Relaxed surfaces of SrGeB2O6 (R-3)

Miller indices refer to the conventional cell with roughly a = 4.8 Å, c = 16.1 Å. A slab's termination, or an adsorbate's site, needn't be the most stable one. Unless it was free, the lattice is the bulk crystal's, which may come from another functional.

A (10-14) slab (8 B, 4 Ge, 24 O and 4 Sr atoms), relaxed in r2SCAN+rVV10:
40
Lattice="4.7739 0 0 0 7.7355 0 0 0 26.2797" pbc="T T F"
O 4.562 7.542 8.057
O 1.032 3.816 8.233
B 0.095 0.991 8.556
O 1.486 1.306 8.676
Sr 2.315 6.649 8.67
O 3.488 4.327 8.752
Ge 2.402 2.849 9.005
B 0.08 4.432 9.006
O 3.969 1.859 9.214
O 0.526 5.317 9.958
O 1.992 2.977 10.77
O 3.279 6.713 11.084
B 2.404 4.026 11.591
O 1.038 7.293 11.64
Sr 4.681 1.797 11.652
Ge 0.006 5.725 11.693
O 3.751 4.15 11.791
B 2.388 7.383 11.893
O 1.504 4.732 12.327
O 2.848 0.58 12.789
O 4.312 6.053 13.491
O 0.883 1.901 13.952
B 4.773 6.986 14.386
O 3.41 2.483 14.489
Ge 2.381 0.908 14.587
Sr 2.48 4.836 14.628
O 1.349 7.076 14.64
B 4.756 2.606 14.688
O 3.882 7.655 15.195
O 0.395 3.656 15.51
O 1.86 1.316 16.322
O 3.192 4.774 17.066
B 2.307 2.201 17.274
Ge 4.759 3.784 17.275
O 3.672 2.306 17.528
O 0.901 5.327 17.604
Sr 0.072 7.719 17.609
B 2.291 5.642 17.724
O 1.355 2.816 18.047
O 2.599 6.826 18.223

A (10-14) slab (12 B, 6 Ge, 36 O and 6 Sr atoms), relaxed in r2SCAN+rVV10 with the first 20 atoms held:
60
Lattice="4.7739 0 0 0 7.7355 0 0 0 32.0806" pbc="T T F"
O 4.323 5.976 13.501
O 0.897 1.939 14.041
B 0 6.956 14.354
Ge 2.387 0.922 14.59
O 3.426 2.495 14.589
Sr 2.387 4.789 14.59
O 1.348 7.084 14.591
B 0 2.623 14.826
O 3.876 7.64 15.139
O 0.451 3.603 15.679
O 1.936 1.187 16.401
O 3.284 4.885 16.941
B 2.387 2.166 17.254
Sr 0 0 17.491
O 3.735 2.294 17.492
Ge 0 3.868 17.491
O 1.039 5.441 17.489
B 2.387 5.569 17.727
O 1.489 2.851 18.04
O 2.838 6.549 18.58
O 4.576 7.538 8.057
O 1.055 3.815 8.227
B 0.119 0.985 8.555
O 1.515 1.296 8.639
O 3.507 4.312 8.732
Sr 2.335 6.639 8.661
Ge 2.428 2.833 8.987
B 0.097 4.426 8.993
O 4.003 1.851 9.232
O 0.525 5.327 9.943
O 1.993 2.959 10.741
O 3.273 6.713 11.102
B 2.403 4.01 11.555
Sr 4.717 1.815 11.698
Ge 0 5.712 11.682
O 1.03 7.286 11.665
O 3.747 4.138 11.754
B 2.383 7.394 11.902
O 1.495 4.704 12.29
O 2.835 0.623 12.776
O 4.326 4.166 19.304
O 0.892 0.085 19.79
B 0.004 5.13 20.179
O 3.414 0.652 20.327
Sr 2.443 2.975 20.383
O 1.357 5.239 20.416
Ge 2.387 6.813 20.398
B 4.758 0.779 20.526
O 3.888 5.812 20.979
O 0.394 1.831 21.339
O 1.862 7.198 22.138
O 3.158 2.939 22.849
B 2.29 0.364 23.088
Ge 4.733 1.957 23.094
O 3.654 0.477 23.349
O 0.872 3.493 23.442
Sr 0.052 5.886 23.419
B 2.268 3.804 23.525
O 1.332 0.974 23.853
O 2.584 4.987 24.023
